Relaxed structures: MoSTe on Mo0.75W0.25Se2

In the stack, the two sheets are strained by up to about 3% to share a cell.

The stack (Mo22S13Se24Te13W3), relaxed in r2SCAN+rVV10:
75
Lattice="11.7792 0 0 -5.8896 10.2011 0 0 0 24.4213" pbc="T T F"
Se 7.855 0.003 7.032
Se 4.908 1.7 7.03
Se 10.794 1.7 7.032
Se 1.965 3.404 7.032
Se 7.855 3.397 7.032
Se -0.982 5.101 7.03
Se 4.904 5.101 7.032
Se -3.924 6.804 7.032
Se 1.965 6.797 7.032
Se -0.986 8.501 7.032
Se 4.908 8.501 7.029
Se -3.925 10.198 7.032
Mo 5.886 0.007 8.662
Mo 2.952 1.701 8.662
W 8.834 1.7 8.661
Mo -0.004 3.407 8.663
Mo 5.886 3.394 8.662
Mo -2.937 5.1 8.662
W 2.945 5.1 8.661
Mo -0.003 6.795 8.663
Mo 5.887 6.806 8.661
W -2.944 8.501 8.661
Mo 2.952 8.5 8.662
Mo 5.885 10.195 8.661
Se 1.965 -0.001 10.286
Se 7.854 0.002 10.293
Se 4.908 1.703 10.297
Se 10.789 1.699 10.29
Se 1.963 3.405 10.293
Se 7.855 3.396 10.294
Se -0.982 5.102 10.298
Se 4.906 5.098 10.293
Se -3.92 6.804 10.289
Se 1.966 6.795 10.295
Se -0.983 8.504 10.292
Se 4.908 8.497 10.291
Te 5.294 0.429 14.026
Te 8.467 1.218 14.026
Te -0.139 2.002 14.03
Te 3.031 2.784 14.027
Te 6.198 3.57 14.025
Te -2.408 4.355 14.025
Te 0.764 5.14 14.024
Te 3.932 5.927 14.026
Te 7.102 6.709 14.031
Te -1.504 7.49 14.027
Te 1.669 8.279 14.025
Te 4.84 9.067 14.033
Te -3.766 9.845 14.034
Mo 0.311 0.171 15.959
Mo 3.482 0.954 15.957
Mo 6.653 1.739 15.955
Mo 9.824 2.525 15.956
Mo 1.217 3.309 15.956
Mo 4.388 4.094 15.955
Mo 7.558 4.878 15.956
Mo -1.049 5.662 15.955
Mo 2.122 6.448 15.955
Mo 5.292 7.233 15.957
Mo -3.315 8.016 15.958
Mo -0.143 8.801 15.955
Mo 3.027 9.588 15.956
S 5.295 0.432 17.453
S 8.465 1.215 17.453
S -0.144 2.001 17.453
S 3.029 2.787 17.453
S 6.199 3.57 17.453
S -2.408 4.356 17.454
S 0.764 5.14 17.452
S 3.934 5.925 17.452
S 7.104 6.709 17.453
S -1.502 7.494 17.452
S 1.669 8.279 17.451
S 4.839 9.063 17.453
S -3.768 9.847 17.454
